Relaxed crystal structures

Ba5CAs2 (I4/m), relaxed in r2SCAN:
{"group": "I4/m", "cell": {"a": 12.307, "c": 7.865}, "sites": [["Ba", "4d", 0, 0.5, 0.25], ["Ba", "16i", 0.0999, 0.2005, 0.2515], ["C", "4e", 0, 0, 0.08], ["As", "8h", 0.201, 0.3993, 0]]}

Ba5CAs2 (Pnma), relaxed in r2SCAN:
{"group": "Pnma", "cell": {"a": 13.06, "b": 9.681, "c": 8.435}, "sites": [["As", "8d", 0.1692, 1.0052, 0.0715], ["C", "4c", 0.0216, 0.25, 0.5931], ["Ba", "8d", 0.423, 0.0114, 0.1835], ["Ba", "4c", 0.191, 0.25, 0.3719], ["Ba", "4c", 0.5023, 0.25, 0.5562], ["Ba", "4c", 0.3042, 0.25, 0.8497]]}

Ba2C (P21/c), relaxed in r2SCAN:
{"group": "P2_1/c", "cell": {"a": 4.048, "b": 7.261, "c": 8.238, "beta": 116.91}, "sites": [["Ba", "4e", 0.2818, 0.1982, 0.819], ["C", "2a", 0, 0, 0]]}

Ba5CAs2 (C2/m), relaxed in r2SCAN:
{"group": "C2/m", "cell": {"a": 8.177, "b": 23.449, "c": 8.399, "beta": 107.93}, "sites": [["Ba", "4i", 0.7227, 0, 0.2409], ["Ba", "8j", 0.7329, 0.2004, 0.22], ["Ba", "8j", 0.2289, 0.096, 0.2121], ["As", "4g", 0, 0.1973, 0], ["As", "4g", 0, 0.402, 0], ["C", "4i", 0.966, 0, 0.058]]}

Ba2As (R-3m), relaxed in r2SCAN:
{"group": "R-3m", "cell": {"a": 4.792, "c": 23.508}, "sites": [["As", "3a", 0, 0, 0], ["Ba", "6c", 0, 0, 0.2602]]}

Ba5CAs2 (P-1), relaxed in r2SCAN:
{"group": "P-1", "cell": {"a": 11.482, "b": 11.753, "c": 11.889, "alpha": 61.48, "beta": 61.25, "gamma": 89.51}, "sites": [["Ba", "1a", 0, 0, 0], ["Ba", "1e", 0.5, 0.5, 0], ["Ba", "2i", 0.046, 0.355, 0.6152], ["Ba", "2i", 0.1247, 0.6976, 0.9762], ["Ba", "2i", 0.1721, 0.7222, 0.5886], ["Ba", "2i", 0.1891, 0.3974, 0.9901], ["Ba", "2i", 0.2288, 0.1432, 0.3726], ["Ba", "2i", 0.2738, 0.0754, 0.05], ["Ba", "2i", 0.3789, 0.7826, 0.0689], ["Ba", "2i", 0.3983, 0.0625, 0.653], ["Ba", "2i", 0.4482, 0.4923, 0.3685], ["C", "2i", 0.3681, 0.9607, 0.2737], ["C", "2i", 0.455, 0.9265, 0.1876], ["As", "2i", 0.0473, 0.9192, 0.7346], ["As", "2i", 0.1659, 0.4578, 0.2596], ["As", "2i", 0.2539, 0.3079, 0.742], ["As", "2i", 0.4396, 0.7317, 0.7234]]}

Ba5CAs2 (I41/a), relaxed in r2SCAN:
{"group": "I4_1/a", "origin": 2, "cell": {"a": 21.187, "c": 13.417}, "sites": [["As", "16f", 0.1961, 0.1026, 0.0101], ["As", "16f", 0.3963, 0.203, 0.0038], ["C", "16f", 0.0141, 0.0044, 0.0407], ["Ba", "16f", 0.1438, 0.9584, 0.0011], ["Ba", "16f", 0.5439, 0.1558, -0.0085], ["Ba", "16f", 0.9516, 0.3587, -0.0038], ["Ba", "16f", 0.3442, 0.5589, -0.0149], ["Ba", "16f", 0.7501, 0.7538, 0.0044]]}

Ba5CAs2 (I41/a), relaxed in r2SCAN:
{"group": "I4_1/a", "origin": 1, "cell": {"a": 14.589, "c": 14.093}, "sites": [["C", "8e", 0, 0, 0.0447], ["Ba", "8e", 0, 0, 0.2484], ["As", "16f", 0.198, 0.3958, -0.0006], ["Ba", "16f", 0.1938, 0.4001, 0.2276], ["Ba", "16f", 0.2033, 0.3992, 0.7691]]}

Ba2As (I41/amd), relaxed in r2SCAN:
{"group": "I4_1/amd", "origin": 1, "cell": {"a": 6.601, "c": 14.055}, "sites": [["As", "4a", 0, 0, 0], ["Ba", "8e", 0, 0, 0.2296]]}

Ba5CAs2 (P-3), relaxed in r2SCAN:
{"group": "P-3", "cell": {"a": 12.606, "c": 8.335}, "sites": [["C", "1a", 0, 0, 0], ["C", "2c", 0, 0, 0.16], ["Ba", "1b", 0, 0, 0.5], ["As", "6g", 0.2892, 0.8573, -0.0028], ["Ba", "6g", 0.1947, 0.2451, 0.202], ["Ba", "6g", 0.4717, 0.0941, 0.2144], ["Ba", "2d", "1/3", "2/3", 0.2051]]}

Ba5CAs2 (I-42d), relaxed in r2SCAN:
{"group": "I-42d", "cell": {"a": 9.786, "c": 52.919}, "sites": [["C", "16e", 0.8194, 0.264, 0.1368], ["As", "16e", 0.8643, 0.2593, 0.3263], ["As", "16e", 0.8785, 0.2547, 0.5244], ["Ba", "16e", 0.9215, 0.1899, 0.0636], ["Ba", "16e", 0.9254, 0.1922, 0.2656], ["Ba", "16e", 0.9381, 0.197, 0.4644], ["Ba", "16e", 0.9351, 0.1939, 0.6657], ["Ba", "16e", 0.9516, 0.2076, 0.8645]]}

Ba5CAs2 (P1), relaxed in r2SCAN:
{"group": "P1", "cell": {"a": 9.728, "b": 9.947, "c": 27.041, "alpha": 80.51, "beta": 80.32, "gamma": 89.91}, "sites": [["Ba", "1a", 0, 0, 0], ["Ba", "1a", 0.0001, 0.112, 0.7603], ["Ba", "1a", 0.0011, 0.5902, 0.2638], ["Ba", "1a", 0.0185, 0.3884, 0.9726], ["Ba", "1a", 0.0189, 0.9977, 0.5023], ["Ba", "1a", 0.0949, 0.5955, 0.0988], ["Ba", "1a", 0.1444, 0.9759, 0.2644], ["Ba", "1a", 0.2007, 0.1906, 0.1022], ["Ba", "1a", 0.2013, 0.8031, 0.8606], ["Ba", "1a", 0.2039, 0.6638, 0.4044], ["Ba", "1a", 0.2111, 0.2064, 0.6088], ["Ba", "1a", 0.2181, 0.3179, 0.3624], ["Ba", "1a", 0.2328, 0.5725, 0.5601], ["Ba", "1a", 0.2653, 0.7751, 0.7017], ["Ba", "1a", 0.3233, 0.1978, 0.8617], ["Ba", "1a", 0.3845, 0.8719, 0.9969], ["Ba", "1a", 0.3984, 0.0115, 0.4612], ["Ba", "1a", 0.4118, 0.5028, 0.9803], ["Ba", "1a", 0.4159, 0.3835, 0.1913], ["Ba", "1a", 0.4181, 0.4006, 0.7017], ["Ba", "1a", 0.4229, 0.772, 0.1643], ["Ba", "1a", 0.4939, 0.9684, 0.3033], ["Ba", "1a", 0.5605, 0.3824, 0.4644], ["Ba", "1a", 0.5987, 0.6073, 0.8025], ["Ba", "1a", 0.6073, 0.0777, 0.6027], ["Ba", "1a", 0.6102, 0.1766, 0.0648], ["Ba", "1a", 0.6153, 0.9912, 0.7592], ["Ba", "1a", 0.6167, 0.5727, 0.3026], ["Ba", "1a", 0.6303, 0.7094, 0.5554], ["Ba", "1a", 0.6719, 0.1847, 0.8997], ["Ba", "1a", 0.7195, 0.581, 0.0619], ["Ba", "1a", 0.7999, 0.4046, 0.659], ["Ba", "1a", 0.8039, 0.9007, 0.1672], ["Ba", "1a", 0.8129, 0.778, 0.4056], ["Ba", "1a", 0.8147, 0.7978, 0.9008], ["Ba", "1a", 0.8167, 0.2692, 0.1836], ["Ba", "1a", 0.8325, 0.1642, 0.3608], ["Ba", "1a", 0.8945, 0.3791, 0.5032], ["Ba", "1a", 0.9207, 0.7819, 0.6631], ["Ba", "1a", 0.9862, 0.4584, 0.8023], ["C", "1a", 0.3999, 0.6565, 0.0752], ["C", "1a", 0.4199, 0.5238, 0.0828], ["C", "1a", 0.4516, 0.3933, 0.0847], ["C", "1a", 0.4845, 0.3738, 0.5918], ["C", "1a", 0.6124, 0.3906, 0.571], ["C", "1a", 0.8926, 0.1159, 0.0889], ["C", "1a", 0.9206, 0.2484, 0.0811], ["C", "1a", 0.9549, 0.3786, 0.0793], ["As", "1a", 0.0834, 0.7009, 0.9794], ["As", "1a", 0.1054, 0.47, 0.6797], ["As", "1a", 0.1446, 0.99, 0.3836], ["As", "1a", 0.2257, 0.3097, 0.4862], ["As", "1a", 0.3065, 0.6593, 0.285], ["As", "1a", 0.3174, 0.1904, 0.9832], ["As", "1a", 0.4873, 0.071, 0.1844], ["As", "1a", 0.5096, 0.884, 0.8773], ["As", "1a", 0.5946, 0.7143, 0.6773], ["As", "1a", 0.6759, 0.2998, 0.7791], ["As", "1a", 0.7073, 0.052, 0.4846], ["As", "1a", 0.7247, 0.5818, 0.1809], ["As", "1a", 0.8179, 0.8891, 0.2869], ["As", "1a", 0.8914, 0.4704, 0.3823], ["As", "1a", 0.9288, 0.7844, 0.7818], ["As", "1a", 0.9966, 0.1157, 0.8796]]}

Ba5CAs2 (P1), relaxed in r2SCAN:
{"group": "P1", "cell": {"a": 9.852, "b": 9.859, "c": 27.325, "alpha": 78.95, "beta": 79.24, "gamma": 90.72}, "sites": [["Ba", "1a", 0, 0, 0], ["Ba", "1a", 0.0127, 0.1319, 0.7611], ["Ba", "1a", 0.0111, 0.6332, 0.259], ["Ba", "1a", 0.0286, 0.3867, 0.9639], ["Ba", "1a", 0.0109, 1.0086, 0.4955], ["Ba", "1a", 0.0943, 0.5909, 0.1019], ["Ba", "1a", 0.1455, 1.0187, 0.2586], ["Ba", "1a", 0.2267, 0.1976, 0.0973], ["Ba", "1a", 0.2012, 0.8155, 0.8636], ["Ba", "1a", 0.1947, 0.6802, 0.3994], ["Ba", "1a", 0.2044, 0.2204, 0.5973], ["Ba", "1a", 0.2254, 0.3404, 0.3539], ["Ba", "1a", 0.2158, 0.6065, 0.5608], ["Ba", "1a", 0.2737, 0.7881, 0.7038], ["Ba", "1a", 0.3349, 0.2122, 0.8568], ["Ba", "1a", 0.3804, 0.8846, 1.0018], ["Ba", "1a", 0.4033, 0.0304, 0.4564], ["Ba", "1a", 0.4166, 0.5251, 0.9708], ["Ba", "1a", 0.4208, 0.4256, 0.183], ["Ba", "1a", 0.4262, 0.4117, 0.6852], ["Ba", "1a", 0.4274, 0.816, 0.1605], ["Ba", "1a", 0.4913, 0.9891, 0.2986], ["Ba", "1a", 0.5351, 0.4126, 0.4728], ["Ba", "1a", 0.5981, 0.6089, 0.8006], ["Ba", "1a", 0.6178, 0.1012, 0.6007], ["Ba", "1a", 0.62, 0.2128, 0.0578], ["Ba", "1a", 0.6234, 0.9979, 0.762], ["Ba", "1a", 0.6237, 0.6002, 0.2977], ["Ba", "1a", 0.6311, 0.7011, 0.5601], ["Ba", "1a", 0.6746, 0.1778, 0.9011], ["Ba", "1a", 0.7033, 0.621, 0.0602], ["Ba", "1a", 0.8181, 0.4169, 0.6621], ["Ba", "1a", 0.8237, 0.9309, 0.1571], ["Ba", "1a", 0.8112, 0.8164, 0.3972], ["Ba", "1a", 0.8138, 0.7978, 0.901], ["Ba", "1a", 0.8036, 0.2778, 0.1978], ["Ba", "1a", 0.8272, 0.2064, 0.3606], ["Ba", "1a", 0.899, 0.3895, 0.498], ["Ba", "1a", 0.9228, 0.8067, 0.664], ["Ba", "1a", 0.9866, 0.4744, 0.8036], ["C", "1a", 0.3928, 0.6677, 0.0868], ["C", "1a", 0.4108, 0.5404, 0.0792], ["C", "1a", 0.4407, 0.4129, 0.0737], ["C", "1a", 0.4191, 0.4304, 0.5772], ["C", "1a", 0.55, 0.4084, 0.5797], ["C", "1a", 0.6821, 0.3968, 0.5821], ["C", "1a", 0.9189, 0.2082, 0.0719], ["C", "1a", 0.9444, 0.3156, 0.0883], ["As", "1a", 0.0791, 0.6926, 0.9836], ["As", "1a", 0.1136, 0.4972, 0.6834], ["As", "1a", 0.1399, 1.01, 0.3775], ["As", "1a", 0.2196, 0.3197, 0.4756], ["As", "1a", 0.3173, 0.685, 0.2806], ["As", "1a", 0.3245, 0.2082, 0.9768], ["As", "1a", 0.5103, 0.1149, 0.179], ["As", "1a", 0.5081, 0.8745, 0.8814], ["As", "1a", 0.6001, 0.7329, 0.6789], ["As", "1a", 0.6822, 0.3038, 0.782], ["As", "1a", 0.7039, 0.0856, 0.4817], ["As", "1a", 0.7462, 0.6047, 0.1765], ["As", "1a", 0.8191, 0.9349, 0.277], ["As", "1a", 0.891, 0.5124, 0.3777], ["As", "1a", 0.932, 0.8033, 0.782], ["As", "1a", 1.0059, 0.1287, 0.8808]]}

Ba5CAs2 (P21), relaxed in r2SCAN:
{"group": "P2_1", "cell": {"a": 9.169, "b": 23.98, "c": 9.373, "beta": 116.46}, "sites": [["Ba", "2a", 0.2963, 0.0005, 0.624], ["Ba", "2a", 0.3495, 0.1711, 0.6498], ["Ba", "2a", 0.3651, 0.3274, 0.6367], ["Ba", "2a", 0.3533, 0.5, 0.6803], ["Ba", "2a", 0.3498, 0.6696, 0.6687], ["Ba", "2a", 0.3463, 0.83, 0.6266], ["Ba", "2a", 0.248, 0.072, -0.0315], ["Ba", "2a", -0.0167, 0.0923, 0.2384], ["Ba", "2a", 0.726, 0.0634, 0.7396], ["Ba", "2a", 0.7474, 0.2754, 1.0113], ["Ba", "2a", 0.9836, 0.2363, 0.7409], ["Ba", "2a", 0.2328, 0.2297, 0.2279], ["Ba", "2a", 0.2904, 0.3948, 0.0186], ["Ba", "2a", 0.0166, 0.4083, 0.282], ["Ba", "2a", 0.7817, 0.4216, 0.7712], ["As", "2a", -0.0252, 0.084, 0.5848], ["As", "2a", 0.3751, 0.0826, 0.3658], ["As", "2a", 0.3831, 0.2554, -0.0221], ["As", "2a", -0.0038, 0.259, 0.3988], ["As", "2a", 0.635, 0.4269, 0.0291], ["As", "2a", 0.4083, 0.4268, 0.4065], ["C", "2a", 0.6269, 0.2703, 0.6173], ["C", "2a", 0.7212, 0.3097, 0.7122], ["C", "2a", 0.5211, 0.2378, 0.5037]]}

Ba5CAs2 (C2), relaxed in r2SCAN:
{"group": "I2", "cell": {"a": 10.018, "b": 9.808, "c": 51.499, "beta": 91.46}, "sites": [["Ba", "4c", 0.6692, 0.1861, 0.6894], ["Ba", "4c", 0.7035, 0.192, 0.8931], ["Ba", "4c", 0.6713, 0.1988, 0.0875], ["Ba", "4c", 0.6883, 0.188, 0.2882], ["Ba", "4c", 0.6986, 0.2086, 0.4886], ["Ba", "4c", 0.8132, 0.8138, 0.6882], ["Ba", "4c", 0.8291, 0.8029, 0.8906], ["Ba", "4c", 0.7971, 0.8142, 0.0908], ["Ba", "4c", 0.8246, 0.8153, 0.2889], ["Ba", "4c", 0.8036, 0.7882, 0.4951], ["Ba", "4c", 0.9283, 0.0427, 0.5582], ["Ba", "4c", 0.9509, 0.0761, 0.3607], ["Ba", "4c", 0.9289, 0.0649, 0.1624], ["Ba", "4c", 0.9625, 0.0579, 0.958], ["Ba", "4c", 0.9354, 0.0723, 0.761], ["Ba", "4c", 0.5376, 0.9254, 0.5629], ["Ba", "4c", 0.5818, 0.9246, 0.3598], ["Ba", "4c", 0.5493, 0.9389, 0.1606], ["Ba", "4c", 0.5733, 0.9605, 0.9606], ["Ba", "4c", 0.5657, 0.9298, 0.7617], ["As", "4c", 0.6206, 0.2508, 0.7504], ["As", "4c", 0.6117, 0.2568, 0.1499], ["As", "4c", 0.8942, 0.7393, 0.9521], ["As", "4c", 0.8626, 0.746, 0.1508], ["As", "4c", 0.0094, 0.1318, 0.2999], ["As", "4c", -0.0212, 0.1184, 0.102], ["As", "4c", 0.5045, 0.8705, 0.2994], ["As", "4c", 0.4828, 0.8809, 0.0994], ["C", "4c", 0.6236, 0.2513, 0.9514], ["C", "4c", 0.7531, 0.245, 0.947], ["C", "4c", 0.498, 0.2593, 0.9587], ["C", "4c", 0.0168, 0.1939, 0.4883]]}

Ba5CAs2 (P1), relaxed in r2SCAN:
{"group": "P1", "cell": {"a": 10.035, "b": 9.806, "c": 26.488, "alpha": 79.12, "beta": 79.93, "gamma": 90.6}, "sites": [["Ba", "1a", 0.98, 0.497, 0.3788], ["Ba", "1a", 0.0129, 0.8738, 0.6221], ["Ba", "1a", 0.7983, 0.2957, 0.7922], ["Ba", "1a", 0.1982, 0.097, 0.2101], ["Ba", "1a", 0.5912, 0.1112, 0.1745], ["Ba", "1a", 0.4044, 0.2818, 0.8256], ["Ba", "1a", 0.3953, 0.8974, 0.5773], ["Ba", "1a", 0.5975, 0.4786, 0.4237], ["Ba", "1a", 0.2027, 0.7182, 0.9768], ["Ba", "1a", 0.7883, 0.6996, 0.0272], ["Ba", "1a", 0.1275, 0.128, 0.3759], ["Ba", "1a", 0.869, 0.4966, 0.6252], ["Ba", "1a", 0.9283, 0.9112, 0.7833], ["Ba", "1a", 0.0688, 0.7007, 0.2185], ["Ba", "1a", 0.7158, 0.7315, 0.1812], ["Ba", "1a", 0.2824, 0.9018, 0.8199], ["Ba", "1a", 0.5316, 0.5261, 0.5782], ["Ba", "1a", 0.4648, 0.1038, 0.4225], ["Ba", "1a", 0.3186, 0.3208, 0.9881], ["Ba", "1a", 0.6886, 0.3049, 0.0105], ["Ba", "1a", 0.3762, 0.4887, 0.1126], ["Ba", "1a", 0.6176, 0.6067, 0.8866], ["Ba", "1a", 0.5809, 0.7082, 0.7235], ["Ba", "1a", 0.4157, 0.4405, 0.2769], ["Ba", "1a", 0.7709, 0.9042, 0.325], ["Ba", "1a", 0.2274, 0.225, 0.676], ["Ba", "1a", -0.0002, 0.0943, 0.9196], ["Ba", "1a", 1.0024, 0.0327, 0.0819], ["Ba", "1a", 0.1715, 0.31, 0.5221], ["Ba", "1a", 0.8256, 0.8342, 0.4787], ["Ba", "1a", 0.9751, 0.375, 0.1258], ["Ba", "1a", 0.0209, 0.4848, 0.8774], ["Ba", "1a", 0.2101, 0.5617, 0.721], ["Ba", "1a", 0.7819, 0.2867, 0.2803], ["Ba", "1a", 0.3896, 0.782, 0.32], ["Ba", "1a", 0.604, 0.0941, 0.6819], ["Ba", "1a", 0.6021, 0.0075, 0.926], ["Ba", "1a", 0.3958, 0.9294, 0.0754], ["Ba", "1a", 0.7983, 0.1683, 0.5243], ["Ba", "1a", 0.1932, 0.6908, 0.4768], ["As", "1a", 0.8672, 0.5009, 0.5014], ["As", "1a", 0.1279, 0, 0.4994], ["As", "1a", 0.4661, 0.1105, 0.2993], ["As", "1a", 0.5279, 0.4017, 0.7008], ["As", "1a", 0.9285, 0.7812, 0.9069], ["As", "1a", 0.0608, 0.7057, 0.0954], ["As", "1a", 0.7158, 0.5973, 0.301], ["As", "1a", 0.2808, 0.8942, 0.6998], ["As", "1a", 0.7029, 0.8298, 0.6012], ["As", "1a", 0.29, 0.4338, 0.3993], ["As", "1a", 0.8852, 0.0229, 0.2035], ["As", "1a", 0.1103, 0.2159, 0.7973], ["As", "1a", 0.1998, 0.5692, 0.5995], ["As", "1a", 0.7965, 0.1705, 0.4013], ["As", "1a", 0.3921, 0.7865, 0.1962], ["As", "1a", 0.6053, 0.972, 0.8059], ["C", "1a", 0.6749, 0.3011, 0.9032], ["C", "1a", 0.3278, 0.2111, 0.0962], ["C", "1a", 0.8065, 0.2849, 0.9006], ["C", "1a", 0.1946, 0.22, 0.1031], ["C", "1a", 0.5419, 0.3097, 0.9097], ["C", "1a", 0.4616, 0.2131, 0.0858], ["C", "1a", 0.4944, 0.7187, 0.004], ["C", "1a", 0.4913, 0.5934, 0.998]]}

Ba2As (I-42d), relaxed in r2SCAN:
{"group": "I-42d", "cell": {"a": 9.889, "c": 10.298}, "sites": [["As", "8d", 0.6278, 0.25, 0.125], ["Ba", "16e", 0.9296, 0.1865, 0.319]]}

Ba5CAs2 (P21), relaxed in r2SCAN:
{"group": "P2_1", "cell": {"a": 9.147, "b": 8.997, "c": 22.8, "beta": 92.83}, "sites": [["Ba", "2a", 0.0292, 0, 0.2578], ["Ba", "2a", 0.0281, 0.3417, 0.1055], ["Ba", "2a", 0.0448, 0.1084, 0.4431], ["Ba", "2a", 0.153, 0.9039, 0.7307], ["Ba", "2a", 0.1623, 0.2441, 0.6102], ["Ba", "2a", 0.1879, 0.7462, 0.0723], ["Ba", "2a", 0.1852, 0.4145, 0.9335], ["Ba", "2a", 0.2374, 0.6561, 0.2589], ["Ba", "2a", 0.2911, 0.5219, 0.4292], ["Ba", "2a", 0.3259, 0.8475, 0.5643], ["Ba", "2a", 0.3575, 0.0163, 0.9012], ["Ba", "2a", 0.3679, 0.3587, 0.7726], ["Ba", "2a", 0.4177, 0.1306, 0.0779], ["Ba", "2a", 0.4418, 0.9173, 0.3973], ["Ba", "2a", 0.4643, 0.2505, 0.2599], ["C", "2a", 0.1196, 0.7715, 0.4702], ["C", "2a", 0.1355, 0.8007, 0.4137], ["C", "2a", 0.141, 0.8251, 0.3565], ["As", "2a", 0.0751, 0.1863, 0.8215], ["As", "2a", 0.0978, 0.0721, 0.0047], ["As", "2a", 0.2578, 0.5775, 0.6585], ["As", "2a", 0.2712, 0.689, 0.8421], ["As", "2a", 0.3855, 0.1947, 0.4946], ["As", "2a", 0.446, 0.0719, 0.6805]]}
